Relaxed point defects in ZnAl2O4 (Fd-3m)

Each is one defect in a periodic cell, named by the atoms that it adds and removes. Nearby atoms may have rearranged, and its site needn't be the most stable one. Unless it was free, the lattice is the bulk crystal's, which may come from another functional.

Zn in place of one O atom (Al24O47Zn13, charge +1, atomic moments summing to 0.7 μB), relaxed in r2SCAN:
84
Lattice="-8.0786 -4.0393 4.0393 -4.0393 4.0393 8.0786 -4.0393 8.0786 -4.0393" pbc="T T T"
Al -4.06 6.045 -1.968
Al -6.112 8.07 -1.97
O -5.979 6.159 -1.864
O -9.96 3.867 -0.18
O -4.158 6.182 -0.079
O -5.955 7.969 -0.077
Al -2.074 2.06 -0.007
Al -8.078 4.056 0.021
Al -6.053 6.07 0.026
O -3.941 1.903 0.131
O -6.181 4.174 0.149
O -7.969 5.969 0.167
Zn -11.679 4.507 0.458
Zn -7.059 1.021 1.02
Zn -7.066 9.111 1.011
Zn -10.372 5.755 1.763
O -3.945 0.111 1.92
O -10.227 1.923 1.912
O -2.155 1.902 1.915
O -7.964 4.195 1.937
O -6.129 5.963 1.936
Al -10.105 0.026 2.035
Al -4.049 2.022 2.04
Al -6.048 4.045 2.038
O -8.205 -0.085 2.13
O -5.951 2.145 2.147
O -4.157 3.922 2.149
Al -7.947 6.12 2.085
O -12.319 3.868 2.177
O -8.193 8.001 2.168
Zn -9.099 3.045 3.036
Zn -5.076 -1.021 3.051
Zn -5.023 7.107 3.053
O -8.288 -1.87 3.85
O -10.009 -0.087 3.934
O -4.173 2.14 3.944
O -5.951 3.935 3.937
O -9.971 8.001 3.947
Al -8.094 0.01 4.045
Al -6.08 2.035 4.027
Al -4.045 4.041 4.044
O -8.183 6.219 3.956
Al -12.118 4.056 4.059
Al -8.069 8.123 4.07
O -6.18 0.122 4.184
O -7.978 1.912 4.16
O -10.201 4.194 4.173
O -11.973 5.97 4.169
Al -10.054 6.119 4.192
O -6.181 8.217 4.162
O -7.97 10.044 4.168
Zn -11.119 1.019 5.077
Zn -7.074 5.046 5.065
Zn -11.13 9.112 5.073
O -6.204 1.942 5.935
O -7.956 0.122 5.959
O -11.991 4.174 5.957
O -3.928 4.165 5.979
O -10.203 5.963 6.009
Al -14.107 8.07 6.027
O -7.978 8.216 5.958
Al -6.036 0.122 6.103
Al -8.112 2.035 6.058
Al -10.102 4.044 6.089
Al -12.113 6.07 6.086
O -9.993 2.145 6.187
O -8.203 3.935 6.188
O -14.003 6.159 6.161
O -5.984 6.207 6.154
O -12.215 7.969 6.184
Zn -5.109 3.014 7.027
Zn -9.09 -1.021 7.063
Zn -9.085 7.106 7.118
O -8.196 2.14 7.965
O -9.989 3.923 7.981
O -12.217 6.181 7.981
Al -10.1 2.022 8.089
Al -8.094 4.04 8.094
Al -14.106 6.046 8.079
O -10.219 0.112 8.194
O -12.009 1.904 8.197
O -6.159 4.163 8.209
O -10.222 1.903 9.984
Al -12.145 2.062 10.064

Zn in place of one O atom (Al24O47Zn13, charge -1, atomic moments summing to 0.6 μB), loosely relaxed in r2SCAN:
84
Lattice="-8.0786 -4.0393 4.0393 -4.0393 4.0393 8.0786 -4.0393 8.0786 -4.0393" pbc="T T T"
Al -4.059 6.048 -1.983
Al -6.111 8.047 -1.985
O -5.997 6.134 -1.866
O -9.937 3.822 -0.241
O -4.159 6.166 -0.077
O -5.958 7.956 -0.082
Al -2.065 2.045 -0.025
Al -8.072 4.047 0.013
Al -6.053 6.064 0.02
O -3.937 1.896 0.12
O -6.148 4.171 0.119
O -7.943 5.947 0.174
Zn -11.488 4.705 0.647
Zn -7.052 1.03 1.026
Zn -7.057 9.107 0.995
Zn -10.225 5.853 1.847
O -3.95 0.092 1.926
O -10.218 1.922 1.901
O -2.153 1.889 1.904
O -7.86 4.136 1.907
O -6.116 5.953 1.932
Al -10.093 0.034 2.025
Al -4.033 2.007 2.03
Al -6.011 4.039 2.006
O -8.2 -0.086 2.105
O -5.914 2.154 2.115
O -4.127 3.92 2.135
Al -7.953 6.097 2.149
O -12.37 3.816 2.177
O -8.123 8.028 2.188
Zn -9.138 3.144 2.982
Zn -5.102 -1.058 3.11
Zn -5.028 7.103 3.054
O -8.336 -1.864 3.784
O -10.012 -0.084 3.917
O -4.155 2.141 3.921
O -5.919 3.934 3.917
Al -8.079 0.008 4.033
Al -6.085 2.059 4.006
Al -12.103 4.046 4.04
Al -4.017 4.028 4.03
O -8.065 6.247 4.045
O -9.934 8.002 3.959
O -6.187 0.218 4.09
O -7.991 1.959 4.133
Al -9.966 6.062 4.143
Al -8.05 8.129 4.069
O -11.942 5.944 4.166
O -6.151 8.231 4.162
O -7.954 10.025 4.166
O -10.212 4.112 4.272
Zn -11.111 9.088 5.042
Zn -11.092 1.031 5.065
Zn -7.038 5.001 5.084
O -7.997 0.19 5.928
O -6.183 1.947 5.929
O -3.921 4.146 5.933
Al -8.103 2.044 6.037
O -12 4.171 5.97
O -10.182 5.947 5.991
Al -14.1 8.05 6.015
O -7.959 8.229 5.965
Al -6.015 0.088 6.063
Al -10.111 4.029 6.111
O -13.978 6.143 6.126
Al -12.092 6.066 6.061
O -5.989 6.213 6.13
O -9.996 2.14 6.21
O -8.199 3.926 6.202
O -12.195 7.958 6.159
Zn -9.016 -1.056 7.019
Zn -5.061 3.024 7.056
Zn -9.071 7.098 7.083
O -8.192 2.135 7.964
O -9.982 3.915 7.993
O -12.191 6.169 7.959
Al -10.083 2.002 8.089
Al -8.087 4.025 8.1
Al -14.098 6.051 8.063
O -10.19 0.09 8.172
O -11.995 1.895 8.182
O -6.185 4.147 8.196
O -10.213 1.888 9.967
Al -12.143 2.042 10.055

Zn in place of one O atom (Al24O47Zn13, charge -3, atomic moments summing to 0.6 μB), loosely relaxed in r2SCAN:
84
Lattice="-8.0786 -4.0393 4.0393 -4.0393 4.0393 8.0786 -4.0393 8.0786 -4.0393" pbc="T T T"
Al -4.046 6.043 -2.006
Al -6.114 8.04 -1.995
O -5.935 6.123 -1.908
O -9.96 3.802 -0.219
O -4.13 6.154 -0.084
O -5.925 7.933 -0.092
Al -2.069 2.053 -0.034
Al -8.034 4.039 0.004
O -7.775 5.888 0.032
Al -5.999 6.033 -0.022
O -3.917 1.914 0.115
O -6.071 4.128 0.112
Zn -11.477 4.761 0.637
Zn -7.034 9.102 0.957
Zn -7.016 1.032 1.057
O -3.9 0.131 1.914
O -10.218 1.93 1.897
O -2.106 1.902 1.879
O -7.817 4.098 1.87
Zn -10.238 5.922 1.876
O -6.115 5.948 1.912
Al -10.106 0.036 2.009
Al -5.98 4.043 1.993
Al -7.994 6.1 2.014
O -8.226 -0.055 2.087
Al -3.99 1.987 2.055
O -5.881 2.173 2.113
O -4.104 3.929 2.142
O -12.335 3.802 2.155
O -8.131 8.073 2.171
Zn -9.172 3.24 2.944
Zn -5.063 7.069 3.072
Zn -5.559 -1.517 3.727
O -8.357 -1.827 3.758
O -10.029 -0.055 3.889
O -4.144 2.162 3.935
O -5.898 3.966 3.911
Al -8.115 0.118 4
Al -6.081 2.102 3.999
Al -3.963 4.035 4.033
O -8.117 6.248 3.999
O -9.944 8.073 3.985
Al -8.075 8.113 4.04
O -6.251 0.311 4.063
O -8.013 2.069 4.103
Al -12.11 4.039 4.08
Al -10.102 6.1 4.12
O -6.168 8.223 4.162
O -7.955 10.012 4.161
O -10.245 4.098 4.299
O -12.083 5.888 4.34
Zn -7.077 5.025 5.04
Zn -11.058 1.031 5.1
Zn -11.158 9.103 5.082
O -8.054 0.311 5.865
O -6.194 1.997 5.923
O -7.952 8.223 5.946
Al -8.117 2.102 6.034
O -12.003 4.128 6.043
O -3.942 4.159 5.952
O -10.203 5.948 6
Al -14.11 8.039 6.002
Al -6.06 0.126 6.056
Al -10.122 4.043 6.136
Al -12.137 6.033 6.115
O -6.008 6.22 6.108
O -10.003 2.172 6.235
O -8.205 3.966 6.218
O -14.023 6.123 6.179
O -12.207 7.932 6.19
Zn -8.388 -1.518 6.555
Zn -5.053 3.023 7.062
Zn -9.043 7.069 7.051
O -8.181 2.161 7.971
O -9.974 3.929 8.012
O -12.199 6.154 7.984
Al -10.061 1.987 8.126
Al -14.121 6.043 8.069
O -10.202 0.131 8.217
O -12.001 1.914 8.198
Al -8.084 4.035 8.153
O -6.163 4.159 8.173
O -10.236 1.901 10.01
Al -12.149 2.054 10.046

Al in place of one O atom (Al25O47Zn12, charge +1), loosely relaxed in r2SCAN:
84
Lattice="-8.0786 -4.0393 4.0393 -4.0393 4.0393 8.0786 -4.0393 8.0786 -4.0393" pbc="T T T"
Al -4.053 6.022 -1.992
Al -6.098 8.028 -2.009
O -5.991 6.131 -1.854
O -9.95 3.849 -0.212
O -4.158 6.151 -0.077
O -5.94 7.964 -0.103
Al -2.052 2.015 -0.034
Al -8.086 4.054 0.003
Al -6.07 6.064 0.026
O -3.95 1.895 0.116
O -6.198 4.162 0.138
O -7.997 5.958 0.162
Zn -11.232 4.784 0.746
Zn -7.068 1.017 0.996
Zn -7.035 9.115 0.97
O -3.964 0.091 1.91
O -10.199 1.914 1.915
O -2.184 1.869 1.891
O -7.991 4.184 1.928
O -6.167 5.949 1.918
Al -10.071 0.026 2.04
Al -4.084 1.996 2.016
Al -6.079 4.045 2.026
O -8.182 -0.088 2.122
O -5.973 2.133 2.144
O -12.326 3.786 2.148
O -4.171 3.909 2.14
Al -8.049 6.086 2.055
Al -9.879 8.285 2.119
O -8.092 8.003 2.174
Al -11.163 6.293 2.256
Zn -9.097 3.035 3.044
Zn -5.037 7.096 2.995
Zn -5.094 -1.027 3.061
O -8.289 -1.903 3.781
O -9.976 -0.114 3.946
O -4.174 2.134 3.927
O -5.969 3.914 3.921
Al -8.063 -0.033 4.011
Al -6.081 2.027 4.033
Al -12.098 4.001 4.01
Al -4.086 4.047 4.038
O -11.938 6 4.004
O -8.09 6.22 3.96
O -9.851 8.092 4.039
Al -7.972 8.126 4.082
O -6.151 0.132 4.228
O -7.979 1.864 4.199
O -10.176 4.215 4.17
Al -9.874 6.157 4.236
O -6.113 8.222 4.163
O -7.917 10.011 4.154
Zn -11.12 0.988 5.055
Zn -7.038 5.014 5.087
Zn -11.133 9.123 5.067
O -11.995 4.198 5.895
O -3.94 4.153 5.928
O -7.909 -0.031 6.005
O -6.184 1.966 5.97
O -10.202 5.975 5.996
O -7.928 8.202 5.973
Al -8.093 2.03 6.071
Al -10.104 4.032 6.064
Al -12.101 6.084 6.061
O -13.977 6.165 6.109
O -5.984 6.209 6.137
O -12.224 7.963 6.145
O -9.987 2.118 6.173
O -8.212 3.923 6.176
Zn -9.359 -0.994 7.084
Zn -5.029 3.069 7.105
Zn -9.071 7.123 7.12
O -8.215 2.121 7.949
O -12.206 6.182 7.95
O -10.002 3.92 7.95
Al -10.123 2.041 8.082
Al -8.101 4.032 8.084
Al -14.092 6.046 8.07
O -10.264 0.149 8.202
O -12.027 1.915 8.171
O -6.207 4.14 8.197
O -10.229 1.908 9.97
Al -12.151 2.037 10.046
Al -10.095 -0.003 10.067

Al in place of one O atom (Al25O47Zn12, charge +3), loosely relaxed in r2SCAN:
84
Lattice="-8.0786 -4.0393 4.0393 -4.0393 4.0393 8.0786 -4.0393 8.0786 -4.0393" pbc="T T T"
Al -4.022 6.067 -2.068
O -5.93 6.16 -1.936
O -4.121 6.18 -0.172
Al -2.1 2.041 -0.055
O -9.914 3.906 -0.112
Al -7.983 3.988 -0.063
O -5.942 7.94 -0.127
Al -6.003 6.034 -0.035
O -6.139 4.145 0.117
O -7.939 5.931 0.129
O -3.937 1.939 0.175
Zn -7.085 1.007 1.048
Zn -7.052 9.096 0.995
Zn -9.989 5.122 1.306
O -3.923 0.161 1.944
O -10.208 1.918 1.885
O -1.935 1.915 1.929
O -7.975 4.18 1.897
O -6.05 5.933 1.886
Al -2.082 -0.064 2.02
Al -6.013 4.025 2.021
Al -7.821 6.111 2.04
Al -4.077 2.038 2.062
O -12.248 4.014 2.08
O -8.22 7.917 2.092
O -8.208 -0.121 2.167
O -5.967 2.145 2.165
O -4.124 3.918 2.172
Zn -5.043 -0.983 3.057
Zn -9.069 2.98 3.058
Zn -4.999 7.115 3.05
O -10.003 7.882 3.832
O -10.008 -0.106 3.923
O -5.971 3.934 3.93
O -11.981 5.924 3.887
O -8.207 6.156 3.858
O -8.242 -1.926 4.016
Al -8.109 0.018 4.018
O -4.159 2.153 3.954
Al -12.118 3.994 4.032
Al -8.079 8.086 4.027
Al -6.075 2.04 4.058
Al -4.095 4.08 4.093
O -10.206 4.151 4.145
Al -10.064 6.028 4.097
O -6.186 8.194 4.131
O -7.969 9.974 4.126
O -6.188 0.131 4.176
O -7.991 1.879 4.23
Zn -11.09 9.075 5.007
Zn -11.114 1.019 5.057
Zn -7.071 5.058 5.058
Al -8.113 -2.251 5.801
O -7.94 -0.174 5.942
O -12.015 4.195 5.892
O -10.248 5.964 5.923
O -7.977 8.186 5.909
Al -6.038 0.098 6.035
O -6.233 1.92 5.985
O -3.959 4.18 5.995
Al -6.072 8.087 6.047
Al -8.107 2.119 6.089
Al -10.117 4.049 6.073
Al -12.132 6.059 6.088
O -14.013 6.193 6.15
O -12.217 7.949 6.126
O -9.993 2.14 6.202
O -8.223 3.98 6.194
O -5.964 6.186 6.179
Zn -5.066 3.067 7.113
Zn -9.071 7.065 7.053
Zn -9.223 -0.782 7.311
O -8.217 2.138 7.974
O -9.999 3.956 7.977
O -12.211 6.154 7.956
Al -10.142 2.087 8.135
Al -8.108 4.068 8.104
Al -14.129 6.05 8.066
O -12.033 1.945 8.236
O -6.223 4.175 8.212
O -10.305 0.219 8.303
O -10.231 1.946 10.049
Al -12.133 2.022 10.139
Al -10.13 0.045 10.164

Al in place of one O atom (Al25O47Zn12, charge +5), loosely relaxed in r2SCAN:
84
Lattice="-8.0786 -4.0393 4.0393 -4.0393 4.0393 8.0786 -4.0393 8.0786 -4.0393" pbc="T T T"
Al -3.984 5.982 -2.007
O -5.84 6.22 -1.894
O -9.862 3.893 -0.155
O -4.07 6.211 -0.166
O -5.885 7.975 -0.118
Al -2.141 2.034 -0.047
Al -5.973 6.071 0.007
Al -8.024 4.065 0.054
O -6.147 4.186 0.113
O -7.918 5.965 0.138
O -3.955 1.905 0.157
Zn -11.58 4.34 0.278
Zn -7.021 9.108 0.974
Zn -7.029 0.986 1.065
O -3.94 0.109 1.931
O -10.201 1.903 1.888
O -2.098 1.909 1.929
O -7.935 4.213 1.933
O -6.027 5.952 1.891
Al -6.001 4.027 2.02
Al -7.801 6.074 2.007
Al -2.107 -0.027 2.05
Al -4.039 2.029 2.067
O -4.131 3.909 2.147
O -12.244 4.172 2.08
O -8.246 7.896 2.082
O -8.183 -0.158 2.164
O -5.947 2.14 2.153
Zn -9.074 3.044 3.011
Zn -4.977 7.103 3.034
Zn -5.062 -1.022 3.064
O -11.861 5.991 3.78
O -8.236 6.156 3.826
O -10 7.911 3.833
O -9.985 -0.131 3.919
O -5.947 3.931 3.936
Al -8.091 0.023 4.006
Al -6.082 2.045 4.005
O -4.177 2.131 3.971
Al -12.067 4.02 4.044
Al -4.053 4.026 4.034
Al -8.045 8.082 4.008
O -6.172 8.182 4.132
O -7.954 10.042 4.142
O -8.244 -1.94 4.164
O -6.194 0.111 4.184
O -8.006 1.874 4.194
O -10.177 4.198 4.158
Al -10.011 6.049 4.241
Zn -7.055 5.054 5.038
Zn -11.096 0.989 5.065
Zn -10.952 9.188 5.125
O -6.278 1.948 5.932
O -11.992 4.224 5.901
O -7.97 8.159 5.893
O -7.88 -0.216 5.978
Al -6.001 0.199 6.016
Al -8.135 2.17 6.023
O -10.241 5.973 6.001
O -12.184 7.938 6.048
Al -8.426 -1.998 6.064
Al -10.109 4.039 6.091
O -3.924 4.17 6.08
Al -14.122 8.079 6.063
O -9.989 2.142 6.185
O -8.214 3.991 6.203
Al -12.095 6.044 6.223
O -13.968 6.156 6.17
O -5.932 6.158 6.189
Zn -5.177 3.002 7.027
Zn -9.064 7.094 7.119
Zn -8.504 -0.215 7.862
O -8.194 2.032 7.942
O -9.991 3.904 7.982
O -12.18 6.185 8.027
Al -10.159 2.048 8.105
Al -8.119 4.061 8.114
Al -14.063 6.013 8.082
O -12.026 1.891 8.205
O -6.201 4.146 8.212
O -10.274 0.138 8.25
O -10.233 1.907 10.024
Al -12.13 2.031 10.044
Al -14.127 4.026 10.093

Al in place of one O atom (Al25O47Zn12, charge -1), loosely relaxed in r2SCAN:
84
Lattice="-8.0786 -4.0393 4.0393 -4.0393 4.0393 8.0786 -4.0393 8.0786 -4.0393" pbc="T T T"
Al -4.08 6.047 -1.969
Al -6.137 8.044 -1.965
O -6.021 6.125 -1.867
O -9.935 3.847 -0.216
O -4.178 6.163 -0.068
O -5.98 7.956 -0.067
Al -2.082 2.058 -0.015
Al -8.052 4.042 0.014
Al -6.065 6.065 0.021
O -3.945 1.899 0.132
O -6.14 4.178 0.115
O -7.952 5.939 0.174
Zn -11.609 4.625 0.602
Zn -7.06 9.141 0.995
Zn -7.063 1.04 1.05
Al -10.252 5.807 1.772
O -3.961 0.101 1.941
O -10.242 1.93 1.908
O -2.163 1.895 1.915
O -7.847 4.143 1.9
O -6.112 5.963 1.935
Al -10.117 0.041 2.026
Al -4.044 2.019 2.043
Al -6.005 4.059 2.004
O -8.231 -0.079 2.102
O -5.919 2.187 2.102
O -4.125 3.936 2.146
O -12.408 3.808 2.197
Al -7.937 6.124 2.165
O -8.093 8.056 2.204
Zn -9.199 3.229 2.955
Zn -5.046 7.103 3.086
Zn -5.123 -1.038 3.151
O -8.35 -1.851 3.797
O -10.034 -0.076 3.914
O -4.171 2.16 3.929
O -5.927 3.959 3.923
O -9.948 7.955 3.918
Al -8.107 0.052 4.021
O -6.234 0.291 4.006
Al -6.128 2.1 3.988
Al -4.025 4.038 4.043
O -8.035 2.009 4.129
Al -12.121 4.036 4.067
O -8.058 6.255 4.055
Al -8.071 8.137 4.069
O -11.961 5.935 4.164
Al -9.949 5.983 4.153
O -6.169 8.244 4.175
O -7.976 10.048 4.175
O -10.249 4.052 4.351
Zn -11.1 9.059 5.018
Zn -11.091 1.046 5.073
Zn -7.056 4.996 5.106
O -8.036 0.199 5.908
O -6.202 1.947 5.912
Al -5.993 0.083 5.982
Al -8.127 2.047 6.036
O -12.036 4.182 6.006
O -3.932 4.156 5.961
O -10.192 5.939 6.003
Al -14.101 8.064 6.034
O -7.985 8.235 5.962
Al -12.102 6.069 6.068
O -13.99 6.165 6.148
O -6.006 6.216 6.142
O -8.213 3.928 6.229
Al -10.141 4.02 6.158
O -12.195 7.958 6.166
O -10.015 2.135 6.252
Zn -9.032 -1.037 7.028
Zn -5.097 3.013 7.039
Zn -9.076 7.091 7.085
O -8.193 2.134 7.977
O -9.991 3.916 8.024
O -12.197 6.176 7.971
Al -10.085 2.002 8.119
Al -8.093 4.024 8.12
Al -14.104 6.06 8.079
O -10.199 0.095 8.198
O -12.003 1.899 8.206
O -6.184 4.152 8.208
O -10.222 1.894 9.993
Al -12.158 2.055 10.068

Al in place of one O atom (Al25O47Zn12, charge -3), loosely relaxed in r2SCAN:
84
Lattice="-8.0786 -4.0393 4.0393 -4.0393 4.0393 8.0786 -4.0393 8.0786 -4.0393" pbc="T T T"
Al -4.049 6.043 -1.997
Al -6.119 8.036 -1.976
O -5.944 6.118 -1.901
O -9.937 3.798 -0.252
O -4.128 6.152 -0.076
O -5.931 7.929 -0.074
Al -2.062 2.059 -0.03
Al -8.01 4.031 0.004
O -7.78 5.888 0.046
Al -5.997 6.033 -0.015
O -3.903 1.909 0.125
O -6.047 4.141 0.1
Zn -11.565 4.644 0.55
Zn -7.045 9.095 0.97
Zn -7.009 1.044 1.075
Al -10.285 5.783 1.832
O -3.896 0.127 1.924
O -10.228 1.928 1.887
O -2.093 1.902 1.888
O -7.754 4.083 1.856
O -6.095 5.953 1.918
Al -5.947 4.049 1.986
Al -7.97 6.089 2.032
O -8.239 -0.056 2.073
Al -3.979 1.988 2.063
O -5.855 2.183 2.103
O -4.081 3.932 2.149
O -12.369 3.799 2.179
O -8.128 8.048 2.175
Zn -9.246 3.367 2.869
Zn -5.055 7.066 3.096
Zn -5.521 -1.449 3.701
O -8.345 -1.819 3.769
O -10.041 -0.056 3.878
O -4.141 2.161 3.941
O -5.884 3.974 3.916
Al -8.14 0.157 3.975
O -6.286 0.333 4.004
Al -6.103 2.117 3.983
Al -3.957 4.033 4.04
O -8.117 6.25 4
O -9.94 8.048 3.99
Al -8.081 8.123 4.034
O -8.035 2.109 4.081
Al -12.112 4.031 4.106
Al -10.082 6.089 4.148
O -6.177 8.224 4.157
O -7.959 10.03 4.156
O -12.071 5.888 4.337
O -10.258 4.084 4.361
Zn -7.077 5.021 5.04
Zn -11.041 1.046 5.104
Zn -11.146 9.096 5.071
O -8.102 0.331 5.832
O -6.208 1.97 5.905
O -7.957 8.224 5.939
Al -6.096 0.072 6.024
Al -8.132 2.117 6.01
O -3.936 4.158 5.971
O -10.197 5.953 6.022
Al -14.091 8.036 5.997
Al -6.076 8.116 6.039
O -12.016 4.139 6.068
Al -12.13 6.032 6.12
O -6.004 6.216 6.111
Al -10.13 4.049 6.168
O -8.2 3.972 6.233
O -14.016 6.118 6.172
O -12.19 7.928 6.184
O -10.01 2.182 6.259
Zn -8.417 -1.45 6.597
Zn -5.08 2.997 7.036
Zn -9.019 7.067 7.061
O -8.174 2.162 7.973
O -9.966 3.93 8.033
O -12.19 6.15 7.987
Al -10.052 1.987 8.137
Al -14.112 6.042 8.066
O -10.192 0.126 8.219
O -11.99 1.908 8.212
Al -8.074 4.033 8.159
O -6.144 4.158 8.179
O -10.227 1.9 10.023
Al -12.144 2.059 10.052

Al in place of one O atom (Al25O47Zn12, charge +2, atomic moments summing to 0.6 μB), loosely relaxed in r2SCAN:
84
Lattice="-8.0786 -4.0393 4.0393 -4.0393 4.0393 8.0786 -4.0393 8.0786 -4.0393" pbc="T T T"
Al -4.044 6.05 -2.039
Al -6.17 7.953 -1.997
O -5.958 6.118 -1.912
Al -2.144 2.054 -0.123
O -9.913 3.98 -0.053
O -4.139 6.177 -0.139
O -5.964 7.938 -0.103
Al -7.993 4.007 -0.014
Al -6.013 6.026 0
O -6.122 4.14 0.13
O -7.901 5.935 0.11
O -3.943 1.918 0.157
Zn -7.066 1.022 1.029
Zn -7.043 9.113 1.029
Zn -10.021 5.362 1.344
O -3.934 0.141 1.93
O -10.226 1.929 1.901
O -1.945 1.888 1.895
O -7.894 4.137 1.916
O -6.071 5.936 1.913
Al -6.003 4.019 2.031
O -8.212 -0.104 2.137
Al -4.054 2.025 2.052
O -12.333 3.918 2.118
Al -7.872 6.101 2.069
O -8.193 7.959 2.127
O -5.931 2.127 2.156
O -4.105 3.903 2.159
Zn -9.076 3.032 3.024
Zn -5.038 -1.008 3.063
Zn -5.015 7.107 3.072
O -10.017 7.889 3.841
O -8.311 -1.894 3.917
O -10.028 -0.095 3.897
O -4.132 2.136 3.939
O -5.927 3.926 3.934
O -8.188 6.18 3.917
Al -8.121 0.059 4.002
Al -6.057 2.038 4.046
Al -8.076 8.098 4.031
Al -12.139 4.005 4.076
Al -4.045 4.052 4.077
O -10.225 4.157 4.14
O -12.018 5.931 4.12
Al -10.072 6.032 4.099
O -6.181 8.223 4.139
O -6.195 0.112 4.165
O -7.969 1.922 4.167
O -7.981 9.992 4.15
Zn -7.077 5.021 5.038
Zn -11.112 9.054 5.02
Zn -11.108 1.025 5.062
Al -8.222 -2.495 5.572
O -7.985 0.098 5.93
O -12.008 4.167 5.942
O -10.221 5.945 5.949
O -7.983 8.195 5.919
Al -6.041 0.076 6.032
O -6.187 1.928 5.952
O -3.937 4.183 5.98
Al -6.074 8.106 6.028
Al -8.096 2.05 6.065
Al -10.111 4.039 6.076
Al -12.131 6.061 6.079
O -5.981 6.196 6.126
Al -14.148 8.131 6.136
O -9.993 2.143 6.193
O -8.211 3.942 6.184
O -14.028 6.219 6.2
O -12.218 7.959 6.169
Zn -5.054 3.059 7.086
Zn -9.082 7.068 7.052
Zn -9.08 -0.816 7.256
O -8.202 2.134 7.975
O -9.989 3.939 7.978
O -12.218 6.17 7.968
Al -10.117 2.058 8.115
Al -8.106 4.041 8.084
Al -14.138 6.098 8.096
O -12.007 1.921 8.216
O -6.213 4.168 8.203
O -10.244 0.172 8.272
O -10.228 1.944 10.029
Al -12.138 2.033 10.095

Al in place of one O atom (Al25O47Zn12, charge +4, atomic moments summing to 0.6 μB), loosely relaxed in r2SCAN:
84
Lattice="-8.0786 -4.0393 4.0393 -4.0393 4.0393 8.0786 -4.0393 8.0786 -4.0393" pbc="T T T"
Al -4.027 6.029 -2.069
O -5.909 6.182 -1.948
O -4.114 6.184 -0.18
O -5.914 7.956 -0.155
Al -2.106 2.046 -0.069
O -9.933 3.897 -0.14
Al -8.017 4.025 -0.075
Al -6.006 6.043 -0.038
O -6.164 4.152 0.123
O -7.929 5.943 0.115
O -3.936 1.952 0.18
Zn -7.079 1.017 1.044
Zn -7.051 9.09 0.971
Zn -10.162 4.578 1.578
O -3.937 0.167 1.948
O -10.207 1.941 1.878
O -1.94 1.916 1.934
O -8.062 4.192 1.896
O -6.067 5.932 1.881
Al -2.11 -0.05 2.013
Al -6.008 4.032 2.015
Al -7.844 6.098 1.993
Al -4.072 2.05 2.064
O -12.153 4.043 2.057
O -8.244 7.904 2.071
O -8.199 -0.113 2.164
O -5.977 2.158 2.164
O -4.128 3.929 2.164
Zn -5.002 7.108 3.035
Zn -5.06 -0.998 3.065
Zn -9.036 2.896 3.122
O -11.931 5.917 3.834
O -8.24 6.156 3.821
O -10.002 7.896 3.833
O -9.988 -0.103 3.926
O -5.984 3.941 3.919
O -8.227 -1.943 3.998
Al -8.08 -0.005 4.012
O -4.161 2.161 3.952
Al -12.109 3.997 4.037
Al -8.071 8.081 4.013
Al -6.06 2.046 4.051
Al -4.097 4.088 4.08
O -10.185 4.17 4.11
O -6.185 8.191 4.126
O -7.966 9.967 4.121
O -6.171 0.14 4.19
Al -10.057 6.063 4.174
O -7.975 1.851 4.269
Zn -7.068 5.087 5.031
Zn -11.094 9.102 5.014
Zn -11.102 1.019 5.061
Al -8.18 -2.202 5.774
O -7.868 -0.31 5.933
O -12.008 4.206 5.884
O -7.97 8.176 5.904
Al -6.027 0.176 6.046
O -6.239 1.961 5.994
O -3.963 4.181 5.978
O -10.257 5.973 5.957
Al -6.057 8.082 6.044
Al -8.095 2.21 6.094
Al -10.12 4.062 6.088
Al -12.136 6.063 6.131
O -14.011 6.183 6.129
O -12.224 7.953 6.109
O -9.978 2.161 6.187
O -8.226 4.033 6.192
O -5.961 6.19 6.169
Zn -5.053 3.094 7.128
Zn -9.072 7.086 7.081
Zn -9.129 -0.739 7.389
O -8.214 2.15 7.961
O -10.001 3.963 7.975
Al -14.132 6.033 8.035
O -12.222 6.167 7.969
Al -10.145 2.096 8.129
Al -8.118 4.09 8.116
O -12.034 1.951 8.224
O -6.225 4.185 8.217
O -10.309 0.226 8.283
O -10.233 1.948 10.033
Al -10.144 0.052 10.149
Al -12.129 2.022 10.126
